Relaxed structures from a DFT study of a free-standing (111) film of 5 cation layers cut from polar orthorhombic (Pca21) HfO2; polar axis c, at -1.5% biaxial strain, bare

They can include metastable forms, forms that only their symmetry keeps from distorting, and reference structures, such as a clean host or a free molecule. Many lattices were held, and may come from another functional. Learned potentials proposed many of the starting structures, and made any amorphous part.

A bulk crystal (4 Hf and 8 O atoms), relaxed in r2SCAN+rVV10 with the lattice of the film's plane held:
12
Lattice="7.0018 0 0 3.4846 6.2242 0 3.482 1.9729 2.9753" pbc="T T T"
O 4.595 2.634 0.483
O 1.614 2.006 0.559
O 7.159 5.185 0.878
Hf 3.456 1.077 1.309
Hf 5.322 4.265 1.434
Hf 8.688 3.903 1.508
Hf 10.55 7.093 1.613
O 10.356 5.014 1.661
O 6.854 2.89 2.129
O 5.401 6.277 2.309
O 8.591 7.032 2.445
O 9.83 2.587 2.703

A film (20 Hf and 40 O atoms), relaxed in r2SCAN+rVV10:
60
Lattice="7.0018 0 0 3.4846 6.2242 0 0 0 28.1" pbc="T T F"
O 1.04 0.01 6.986
O 8.501 5.65 7.088
O 3.475 2.525 7.217
O 6.775 2.525 7.604
Hf 3.386 4.825 7.854
Hf 5.05 1.364 8.024
Hf 1.74 1.615 7.977
Hf 7.073 4.53 8.229
O 3.276 0.311 8.687
O 8.828 3.656 8.804
O 5.068 4.325 8.842
O 6.343 0.103 9.162
O 4.596 2.006 9.921
O 1.501 1.444 10.011
O 7.072 4.547 10.311
Hf 3.392 0.491 10.853
Hf 5.239 3.659 10.972
O 3.297 4.413 10.997
Hf 8.628 3.309 11.067
Hf 6.991 0.275 11.152
O 6.77 2.289 11.645
O 5.32 5.676 11.723
O 5.047 0.124 11.862
O 2.832 2.01 12.134
O 8.054 3.989 12.932
O 5 3.429 13.019
O 7.063 0.282 13.315
Hf 6.863 2.458 13.85
O 3.288 0.147 13.995
Hf 8.73 5.627 13.986
Hf 3.477 2.235 14.139
Hf 5.096 5.283 14.073
O 3.24 4.241 14.64
O 5.304 1.419 14.714
O 1.531 2.074 14.842
O 6.308 3.98 15.15
O 4.519 5.929 15.938
O 8.499 5.39 16.035
O 3.543 2.262 16.306
Hf 3.333 4.404 16.832
Hf 1.72 1.352 16.957
O 6.76 2.115 16.978
Hf 5.072 1.035 17.105
Hf 6.963 4.223 17.166
O 6.704 6.223 17.625
O 8.785 3.372 17.735
O 5.004 4.012 17.862
O 9.797 5.931 18.145
O 1.427 1.13 18.976
O 4.545 1.662 18.963
O 7.015 4.252 19.319
Hf 5.188 3.417 19.895
Hf 3.319 0.206 20.014
Hf 8.539 2.876 20.001
O 3.207 4.059 19.973
Hf 10.298 6.186 20.114
O 6.67 2.102 20.685
O 5.133 5.368 20.721
O 8.502 5.926 20.892
O 2.727 1.733 21.114

A film (20 Hf and 40 O atoms), relaxed in r2SCAN+rVV10:
60
Lattice="7.0018 0 0 3.4846 6.2242 0 0 0 28.3" pbc="T T F"
O 4.493 6.007 7.023
O 3.637 2.669 7.262
O 8.46 5.6 7.335
O 6.634 2.512 7.685
Hf 3.348 4.612 7.925
Hf 4.882 1.368 8.122
Hf 1.248 1.308 8.283
Hf 7.005 4.491 8.369
O 3.138 0.315 8.807
O 8.731 3.494 8.905
O 5.014 4.328 9.06
O 6.607 0.256 9.172
O 4.585 1.946 10.058
O 1.487 1.417 10.314
O 7.053 4.551 10.452
Hf 3.344 0.483 11.003
Hf 5.19 3.646 11.115
O 3.237 4.43 11.068
Hf 8.589 3.304 11.229
Hf 6.959 0.266 11.326
O 6.711 2.298 11.805
O 5.284 5.644 11.901
O 5.016 0.102 12
O 2.856 2.038 12.291
O 8.032 3.983 13.094
O 4.957 3.441 13.186
O 7.027 0.285 13.47
Hf 6.822 2.468 14.01
O 3.255 0.152 14.145
Hf 8.691 5.63 14.149
Hf 5.062 5.287 14.233
Hf 3.444 2.244 14.301
O 3.202 4.249 14.809
O 5.269 1.423 14.871
O 1.494 2.072 14.997
O 6.28 3.989 15.31
O 4.487 5.932 16.102
O 8.461 5.4 16.198
O 3.505 2.267 16.472
Hf 3.297 4.411 16.997
Hf 1.683 1.359 17.118
O 6.723 2.122 17.136
Hf 5.034 1.043 17.271
Hf 6.926 4.23 17.329
O 3.183 0.006 17.793
O 8.746 3.38 17.896
O 4.968 4.015 18.025
O 9.762 5.939 18.308
O 1.389 1.138 19.138
O 4.511 1.666 19.13
O 6.978 4.257 19.482
Hf 5.152 3.422 20.059
O 3.17 4.064 20.134
Hf 3.282 0.212 20.177
Hf 8.502 2.882 20.165
Hf 10.261 6.193 20.278
O 6.634 2.108 20.851
O 5.095 5.374 20.885
O 8.464 5.929 21.056
O 2.691 1.739 21.277
